Relaxed structures: Ba2CuO2F

In Ba2CuO2F, one Cu atom in 7 was replaced by Mg or Ni. All runs used one cell of 42 atoms, in which the atoms and the lattice relaxed.

Ba2CuO2F (R-3m), relaxed in HISS:
{"group": "R-3m", "cell": {"a": 4.17, "c": 25.787}, "sites": [["Ba", "6c", 0, 0, 0.2335], ["Cu", "3a", 0, 0, 0], ["F", "3b", 0, 0, 0.5], ["O", "6c", 0, 0, 0.0697]]}

Mg substituting for Cu in Ba2CuO2F (R-3m), 1 in 7, spin-polarized, relaxed in r2SCAN:
{"group": "R-3", "cell": {"a": 11.14, "c": 25.413}, "sites": [["Ba", "6c", 0, 0, 0.2347], ["Ba", "18f", 0.0443, 0.8054, 0.8955], ["Ba", "18f", 0.0472, 0.8103, 0.4312], ["Cu", "18f", 0.0534, 0.8076, 0.6685], ["F", "3b", 0, 0, 0.5], ["F", "18f", 0.0539, 0.8079, 0.1677], ["Mg", "3a", 0, 0, 0], ["O", "6c", 0, 0, 0.0739], ["O", "18f", 0.048, 0.8077, 0.598], ["O", "18f", 0.0518, 0.8105, 0.7393]]}

Mg substituting for Cu in Ba2CuO2F (R-3m), 1 in 7, spin-polarized, relaxed in PBEsol:
{"group": "R-3", "cell": {"a": 10.991, "c": 25.526}, "sites": [["Ba", "6c", 0, 0, 0.2358], ["Ba", "18f", 0.0442, 0.2387, 0.8957], ["Ba", "18f", 0.0475, 0.237, 0.431], ["Cu", "18f", 0.0545, 0.2475, 0.6684], ["F", "3b", 0, 0, 0.5], ["F", "18f", 0.0545, 0.2469, 0.1678], ["Mg", "3a", 0, 0, 0], ["O", "6c", 0, 0, 0.0738], ["O", "18f", 0.0484, 0.2408, 0.5984], ["O", "18f", 0.0522, 0.242, 0.7386]]}

Mg substituting for Cu in Ba2CuO2F (R-3m), 1 in 7, spin-polarized, relaxed in r2SCAN+rVV10:
{"group": "R-3", "cell": {"a": 11.141, "c": 24.853}, "sites": [["Ba", "6c", 0, 0, 0.2331], ["Ba", "18f", 0.044, 0.8051, 0.894], ["Ba", "18f", 0.0471, 0.8106, 0.432], ["Cu", "18f", 0.0533, 0.8077, 0.6691], ["F", "3b", 0, 0, 0.5], ["F", "18f", 0.0545, 0.8075, 0.1676], ["Mg", "3a", 0, 0, 0], ["O", "6c", 0, 0, 0.0755], ["O", "18f", 0.0479, 0.8074, 0.5972], ["O", "18f", 0.0518, 0.8106, 0.7413]]}

Mg substituting for Cu in Ba2CuO2F (R-3m), 1 in 7, spin-polarized, relaxed in HISS:
{"group": "R-3", "cell": {"a": 11.02, "c": 26.042}, "sites": [["Ba", "6c", 0, 0, 0.2354], ["Ba", "18f", 0.0456, 0.2397, 0.897], ["Ba", "18f", 0.0471, 0.2373, 0.4314], ["Cu", "18f", 0.0521, 0.2445, 0.6676], ["F", "3b", 0, 0, 0.5], ["F", "18f", 0.0518, 0.2431, 0.1676], ["Mg", "3a", 0, 0, 0], ["O", "6c", 0, 0, 0.0716], ["O", "18f", 0.0476, 0.2397, 0.5985], ["O", "18f", 0.0509, 0.2407, 0.7369]]}

Mg substituting for Cu in Ba2CuO2F (R-3m), 1 in 7, spin-polarized, relaxed in HSE06:
{"group": "R-3", "cell": {"a": 11.042, "c": 26.217}, "sites": [["Ba", "6c", 0, 0, 0.2362], ["Ba", "18f", 0.0455, 0.8059, 0.8976], ["Ba", "18f", 0.0472, 0.8098, 0.4308], ["Cu", "18f", 0.0524, 0.8076, 0.6676], ["F", "3b", 0, 0, 0.5], ["F", "18f", 0.0519, 0.8083, 0.1677], ["Mg", "3a", 0, 0, 0], ["O", "6c", 0, 0, 0.0715], ["O", "18f", 0.0477, 0.808, 0.5987], ["O", "18f", 0.051, 0.8102, 0.7366]]}

Ni substituting for Cu in Ba2CuO2F (R-3m), 1 in 7, spin-polarized, relaxed in r2SCAN:
{"group": "R-3", "cell": {"a": 11.205, "c": 24.879}, "sites": [["Ba", "6c", 0, 0, 0.2325], ["Ba", "18f", 0.0469, 0.8088, 0.4344], ["Ba", "18f", 0.0486, 0.8092, 0.9004], ["Cu", "18f", 0.0464, 0.8095, 0.6662], ["F", "3b", 0, 0, 0.5], ["F", "18f", 0.046, 0.8095, 0.1664], ["Ni", "3a", 0, 0, 0], ["O", "6c", 0, 0, 0.0706], ["O", "18f", 0.0466, 0.8093, 0.5943], ["O", "18f", 0.0468, 0.8095, 0.7381]]}

Ni substituting for Cu in Ba2CuO2F (R-3m), 1 in 7, spin-polarized, relaxed in PBEsol:
{"group": "R-3", "cell": {"a": 11.054, "c": 25.015}, "sites": [["Ba", "6c", 0, 0, 0.2326], ["Ba", "18f", 0.0468, 0.8088, 0.4339], ["Ba", "18f", 0.0488, 0.8091, 0.901], ["Cu", "18f", 0.0463, 0.8096, 0.6663], ["F", "3b", 0, 0, 0.5], ["F", "18f", 0.0457, 0.8092, 0.1663], ["Ni", "3a", 0, 0, 0], ["O", "6c", 0, 0, 0.07], ["O", "18f", 0.0465, 0.8096, 0.7376], ["O", "18f", 0.0466, 0.8093, 0.5949]]}

Ni substituting for Cu in Ba2CuO2F (R-3m), 1 in 7, spin-polarized, relaxed in r2SCAN+rVV10:
{"group": "R-3", "cell": {"a": 11.222, "c": 24.199}, "sites": [["Ba", "6c", 0, 0, 0.2313], ["Ba", "18f", 0.047, 0.2382, 0.4359], ["Ba", "18f", 0.0488, 0.2394, 0.899], ["Cu", "18f", 0.0463, 0.2369, 0.666], ["F", "3b", 0, 0, 0.5], ["F", "18f", 0.0458, 0.236, 0.1664], ["Ni", "3a", 0, 0, 0], ["O", "6c", 0, 0, 0.0725], ["O", "18f", 0.0467, 0.2373, 0.7398], ["O", "18f", 0.0467, 0.2374, 0.5922]]}
